Relaxed structures: I4/mmm Ba2ZrO4(001) on F-43m TiPtSn(110)

3 cells of Ba2ZrO4(001) on 2 of TiPtSn(110), with [010] along [1-10]; the film is strained by +4.5% and −1.5% in the plane and −0.7% along its normal. The learned potential PET-MAD placed the film on the substrate, for up to three pairs of terminations. DFT then relaxed up to 6 Å on each side of the interface, with the rest of the substrate held and the rest of the film rigid, and the same atoms of each slab alone.

The interface (18 Ba, 36 O, 22 Pt, 22 Sn, 22 Ti and 9 Zr atoms), relaxed in r2SCAN+rVV10:
129
Lattice="4.3688 0 0 0 12.357 0 0 0 56" pbc="T T F"
Sn 0.004 2.91 7.051
Sn 0.004 9.088 7.051
Pt 2.188 4.555 7.409
Ti 0.003 6.031 7.407
Pt 2.188 10.733 7.409
Ti 0.003 12.209 7.407
Pt 4.367 1.533 9.447
Ti 2.186 3.078 9.405
Pt 4.367 7.712 9.447
Ti 2.186 9.257 9.405
Sn 2.184 0.023 9.482
Sn 2.184 6.202 9.482
Sn 0 3.086 11.618
Pt 2.183 4.632 11.625
Ti 0.001 6.177 11.639
Sn 0 9.265 11.618
Pt 2.183 10.81 11.625
Ti 0.001 12.355 11.639
Sn 2.184 0 13.8
Pt 0 1.545 13.8
Ti 2.184 3.089 13.8
Sn 2.184 6.178 13.8
Pt 0 7.723 13.8
Ti 2.184 9.268 13.8
Ti 0 0 15.984
Sn 0 3.089 15.984
Pt 2.184 4.634 15.984
Ti 0 6.178 15.984
Sn 0 9.268 15.984
Pt 2.184 10.812 15.984
Sn 2.184 0 18.168
Pt 0 1.545 18.168
Ti 2.184 3.089 18.168
Sn 2.184 6.178 18.168
Pt 0 7.723 18.168
Ti 2.184 9.268 18.168
Ti 0 0 20.353
Sn 0 3.089 20.353
Pt 2.184 4.634 20.353
Ti 0 6.178 20.353
Sn 0 9.268 20.353
Pt 2.184 10.812 20.353
Sn 2.184 0 22.537
Pt 0 1.545 22.537
Ti 2.184 3.089 22.537
Sn 2.184 6.178 22.537
Pt 0 7.723 22.537
Ti 2.184 9.268 22.537
Sn 0 3.16 24.636
Pt 2.184 4.691 24.72
Pt 2.184 10.761 24.713
Ti 0 12.312 24.677
Ti 0 6.216 24.779
Sn 0 9.23 24.77
Pt 4.368 1.534 26.69
Sn 2.184 0.059 26.825
Ti 2.184 3.036 26.77
Sn 2.184 6.265 26.916
Ti 2.184 9.291 26.99
Pt 4.368 7.778 27.056
Sn 4.368 2.908 28.91
Pt 2.183 4.526 28.857
Pt 2.183 11.016 28.999
Sn 4.368 9.524 29.072
Ti 4.368 5.673 29.373
Ti 4.368 0.154 29.454
O 4.367 5.706 31.243
O 4.367 0.411 31.394
Ba 2.183 2.614 31.487
Ba 2.183 7.352 31.469
O 4.367 9.073 31.756
Ba 2.183 11.001 31.922
O 4.367 2.894 33.183
O 2.183 4.953 33.367
Zr 4.367 4.984 33.417
O 2.183 0.844 33.615
Zr 4.367 0.833 33.627
O 4.367 6.987 33.822
O 2.183 9.003 33.813
Zr 4.367 9.029 33.768
O 4.367 11.149 33.836
Ba 2.183 2.95 35.489
O 4.367 4.773 35.495
Ba 2.183 6.916 35.537
O 4.367 1.077 35.643
Ba 2.183 11.103 35.618
O 4.367 9.114 35.852
O 2.183 2.887 38.162
O 2.183 7.006 38.162
O 2.183 11.125 38.162
Ba 4.367 0.827 38.308
Ba 4.367 4.946 38.308
Ba 4.367 9.065 38.308
O 2.182 0.827 40.269
Zr 2.183 2.887 40.27
O 4.367 2.887 40.27
O 2.182 4.946 40.269
Zr 2.183 7.006 40.27
O 4.367 7.006 40.27
O 2.182 9.065 40.269
Zr 2.183 11.125 40.27
O 4.367 11.125 40.27
Ba 4.367 0.828 42.232
Ba 4.367 4.946 42.232
Ba 4.367 9.066 42.232
O 2.183 2.888 42.378
O 2.183 7.007 42.378
O 2.183 11.126 42.378
O 4.26 0.832 44.813
O 4.26 4.952 44.813
O 4.26 9.07 44.813
Ba 2.219 2.889 44.965
Ba 2.219 7.008 44.965
Ba 2.219 11.127 44.965
Zr 0.048 0.831 46.935
O 2.113 0.827 46.934
O 4.271 2.89 46.925
Zr 0.048 4.95 46.935
O 2.113 4.946 46.934
O 4.271 7.009 46.925
Zr 0.048 9.069 46.935
O 2.113 9.065 46.934
O 4.271 11.128 46.925
Ba 2.388 2.894 48.888
Ba 2.388 7.013 48.888
Ba 2.388 11.132 48.888
O 4.122 0.827 48.981
O 4.122 4.946 48.981
O 4.122 9.066 48.981

The strained slab of I4/mmm Ba2ZrO4(001) alone (18 Ba, 36 O and 9 Zr atoms), relaxed in r2SCAN+rVV10:
63
Lattice="4.3688 0 0 0 12.357 0 0 0 30.72" pbc="T T F"
O 4.142 0.861 6.644
O 4.141 4.98 6.643
O 4.142 9.1 6.644
Ba 2.364 2.921 6.749
Ba 2.365 7.04 6.749
Ba 2.364 11.159 6.749
Zr 0.037 0.861 8.69
O 2.113 0.862 8.688
O 4.275 2.921 8.697
Zr 0.037 4.98 8.69
O 2.113 4.98 8.688
O 4.274 7.04 8.697
Zr 0.037 9.099 8.69
O 2.113 9.1 8.688
O 4.274 11.159 8.698
Ba 2.223 2.92 10.665
Ba 2.223 7.04 10.665
Ba 2.223 11.158 10.665
O 4.25 0.862 10.806
O 4.249 4.98 10.806
O 4.249 9.099 10.806
O 2.183 2.919 13.253
O 2.183 7.038 13.253
O 2.183 11.157 13.253
Ba 4.368 0.859 13.4
Ba 4.368 4.978 13.4
Ba 4.368 9.097 13.4
O 2.183 0.86 15.361
Zr 2.184 2.919 15.362
O 4.368 2.919 15.362
O 2.183 4.979 15.361
Zr 2.184 7.038 15.362
O 4.368 7.038 15.362
O 2.183 9.098 15.361
Zr 2.184 11.157 15.362
O 4.368 11.157 15.362
Ba 4.368 0.86 17.323
Ba 4.368 4.979 17.323
Ba 4.368 9.098 17.323
O 2.183 2.92 17.47
O 2.183 7.039 17.47
O 2.183 11.158 17.47
O 4.261 0.865 19.904
O 4.261 4.984 19.904
O 4.261 9.103 19.904
Ba 2.219 2.921 20.057
Ba 2.219 7.04 20.057
Ba 2.219 11.159 20.057
Zr 0.049 0.863 22.027
O 2.113 0.86 22.026
O 4.272 2.922 22.016
Zr 0.049 4.982 22.027
O 2.113 4.979 22.026
O 4.272 7.041 22.016
Zr 0.049 9.101 22.027
O 2.113 9.098 22.026
O 4.272 11.16 22.016
Ba 2.388 2.926 23.979
Ba 2.388 7.045 23.979
Ba 2.388 11.164 23.979
O 4.122 0.86 24.073
O 4.122 4.979 24.073
O 4.122 9.098 24.073
